Relaxed point defects in Sc2ZrN3 (Immm)

Each is one defect in a periodic cell, named by the atoms that it adds and removes. Nearby atoms may have rearranged, and its site needn't be the most stable one. Unless it was free, the lattice is the bulk crystal's, which may come from another functional.

One interstitial Ne atom (N36NeSc24Zr12), relaxed in r2SCAN with the lattice free:
73
Lattice="0 -9.0824 -0.0024 0 -4.5387 9.6578 -9.6569 4.5412 0.0012" pbc="T T T"
N -1.607 -0.168 1.385
Sc -1.607 -6.694 1.476
Sc -4.829 -6.805 1.629
N -8.035 -4.562 1.606
N -4.835 -4.538 1.593
N -1.607 -4.545 1.578
Sc -8.042 -2.264 1.63
Sc -4.851 -2.296 1.608
Sc -1.607 -2.285 1.603
N -8.035 0.003 1.594
N -4.836 -0.021 1.608
Sc -8.02 2.246 1.609
Ne -1.607 -8.052 3.124
N -6.435 -6.821 3.228
N -3.344 -6.708 3.239
Sc -9.472 -4.653 3.219
Sc -6.414 -4.546 3.205
Sc -3.236 -4.541 3.203
N -6.436 -2.28 3.229
N -3.237 -2.275 3.23
N -9.527 -2.167 3.241
Sc -3.398 -0.112 3.221
Sc -9.635 0 3.204
Sc -6.456 -0.005 3.206
N -9.634 2.266 3.231
Zr -8.024 -6.842 4.848
Zr -4.831 -6.8 4.815
N -8.033 -4.559 4.82
N -1.607 -4.55 4.85
N -4.837 -4.54 4.837
Zr -8.04 -2.259 4.816
Zr -4.846 -2.301 4.849
Zr -1.607 -2.259 4.849
N -8.034 0.001 4.838
N -4.838 -0.017 4.821
Zr -1.607 -6.712 4.948
N -1.607 -9.183 4.994
N -9.648 -6.825 6.44
N -6.438 -6.819 6.437
N -3.206 -6.802 6.434
N -0.008 -6.802 6.434
N -6.433 -2.277 6.438
N -3.222 -2.284 6.441
Sc -6.428 -9.091 6.455
Sc -3.206 -9.1 6.458
Sc -0.008 -9.1 6.458
Sc -6.443 -4.549 6.456
Sc -3.233 -4.528 6.468
Sc -9.638 0.014 6.469
Sc -1.607 -11.357 8.022
Sc -8.041 -6.817 8.039
Sc -4.838 -6.815 8.028
Sc -1.607 -6.821 8.043
N -1.607 -4.543 8.047
Sc -8.033 -2.274 8.029
Sc -4.829 -2.276 8.041
N -4.83 -9.087 8.053
N -1.607 -9.082 8.06
N -8.041 -4.545 8.055
N -4.833 -4.547 8.051
N -8.038 -0.006 8.052
Zr -3.234 -9.064 9.634
N -3.23 -6.827 9.639
Zr -3.21 -4.565 9.642
Zr -0.004 -4.565 9.642
Zr -9.637 -4.523 9.635
N -9.64 -2.286 9.64
N -3.206 -11.347 9.65
N -0.007 -11.347 9.65
Zr -6.436 -9.089 9.651
N -6.439 -6.817 9.654
Zr -6.435 -4.548 9.652
N -6.432 -2.276 9.656
